Relaxed crystal structures

K4RuSb3F24 (Pmmm), relaxed in r2SCAN:
{"group": "Pmmm", "cell": {"a": 7.366, "b": 7.369, "c": 9.676}, "sites": [["Ru", "1a", 0, 0, 0], ["Sb", "1f", 0.5, 0.5, 0], ["Sb", "1c", 0, 0, 0.5], ["Sb", "1h", 0.5, 0.5, 0.5], ["K", "2s", 0.5, 0, 0.2503], ["K", "2r", 0, 0.5, 0.2479], ["F", "2i", 0.2545, 0, 0], ["F", "4u", 0, 0.1799, 0.1354], ["F", "2k", 0.2414, 0.5, 0], ["F", "4v", 0.5, 0.3172, 0.1374], ["F", "2n", 0, 0.2585, 0.5], ["F", "4w", 0.1826, 0, 0.3624], ["F", "2p", 0.5, 0.2415, 0.5], ["F", "4x", 0.3171, 0.5, 0.3625]]}

K4RuSb3F24 (Pmmm), relaxed in PBE0:
{"group": "Pmmm", "cell": {"a": 7.454, "b": 7.471, "c": 9.985}, "sites": [["Ru", "1a", 0, 0, 0], ["Sb", "1f", 0.5, 0.5, 0], ["Sb", "1c", 0, 0, 0.5], ["Sb", "1h", 0.5, 0.5, 0.5], ["K", "2s", 0.5, 0, 0.25], ["K", "2r", 0, 0.5, 0.247], ["F", "2i", 0.2493, 0, 0], ["F", "4u", 0, 0.1765, 0.1304], ["F", "2k", 0.246, 0.5, 0], ["F", "4v", 0.5, 0.3202, 0.1328], ["F", "2n", 0, 0.2533, 0.5], ["F", "4w", 0.1799, 0, 0.367], ["F", "2p", 0.5, 0.2467, 0.5], ["F", "4x", 0.3199, 0.5, 0.367]]}

K3BaTcSb3F24 (Pmm2), relaxed in r2SCAN:
{"group": "Pmm2", "cell": {"a": 7.25, "b": 7.502, "c": 9.783}, "sites": [["Tc", "1a", 0, 0, -0.0051], ["Sb", "1d", 0.5, 0.5, 0.0004], ["Sb", "1a", 0, 0, 0.4857], ["Sb", "1d", 0.5, 0.5, 0.5079], ["K", "1c", 0.5, 0, 0.2146], ["K", "1c", 0.5, 0, 0.7679], ["Ba", "1b", 0, 0.5, 0.2374], ["K", "1b", 0, 0.5, 0.7692], ["F", "2e", 0.2685, 0, -0.003], ["F", "2g", 0, 0.1906, 0.1349], ["F", "2g", 0, 0.1838, 0.8588], ["F", "2f", 0.236, 0.5, 0.0058], ["F", "2h", 0.5, 0.3253, 0.1397], ["F", "2h", 0.5, 0.3226, 0.8646], ["F", "2g", 0, 0.256, 0.478], ["F", "2e", 0.1882, 0, 0.3515], ["F", "2e", 0.1849, 0, 0.6213], ["F", "2h", 0.5, 0.2485, 0.5043], ["F", "2f", 0.3161, 0.5, 0.3677], ["F", "2f", 0.3112, 0.5, 0.6406]]}

K3RhHfSb3F24 (Pmm2), relaxed in r2SCAN:
{"group": "Pmm2", "cell": {"a": 7.073, "b": 7.382, "c": 9.657}, "sites": [["Hf", "1a", 0, 0, 0.0111], ["Sb", "1d", 0.5, 0.5, 0.0077], ["Sb", "1a", 0, 0, 0.5014], ["Sb", "1d", 0.5, 0.5, 0.465], ["K", "1c", 0.5, 0, 0.2427], ["K", "1c", 0.5, 0, 0.7853], ["Rh", "1b", 0, 0.5, 0.1978], ["K", "1b", 0, 0.5, 0.7395], ["F", "2e", 0.2793, 0, 0.0235], ["F", "2g", 0, 0.2222, 0.1517], ["F", "2g", 0, 0.189, 0.87], ["F", "2f", 0.227, 0.5, 0.0141], ["F", "2h", 0.5, 0.3165, 0.1419], ["F", "2h", 0.5, 0.3253, 0.866], ["F", "2g", 0, 0.2576, 0.5018], ["F", "2e", 0.1851, 0, 0.3603], ["F", "2e", 0.1931, 0, 0.6373], ["F", "2h", 0.5, 0.2448, 0.4587], ["F", "2f", 0.2942, 0.5, 0.3325], ["F", "2f", 0.3156, 0.5, 0.6066]]}

K4WTcSb2F24 (Pmmm), relaxed in r2SCAN:
{"group": "Pmmm", "cell": {"a": 7.091, "b": 7.634, "c": 9.917}, "sites": [["Tc", "1a", 0, 0, 0], ["Sb", "1f", 0.5, 0.5, 0], ["W", "1c", 0, 0, 0.5], ["Sb", "1h", 0.5, 0.5, 0.5], ["K", "2s", 0.5, 0, 0.2075], ["K", "2r", 0, 0.5, 0.2154], ["F", "2i", 0.2747, 0, 0], ["F", "4u", 0, 0.177, 0.1402], ["F", "2k", 0.2318, 0.5, 0], ["F", "4v", 0.5, 0.3259, 0.1357], ["F", "2n", 0, 0.2416, 0.5], ["F", "4w", 0.1847, 0, 0.3694], ["F", "2p", 0.5, 0.2507, 0.5], ["F", "4x", 0.3084, 0.5, 0.3664]]}
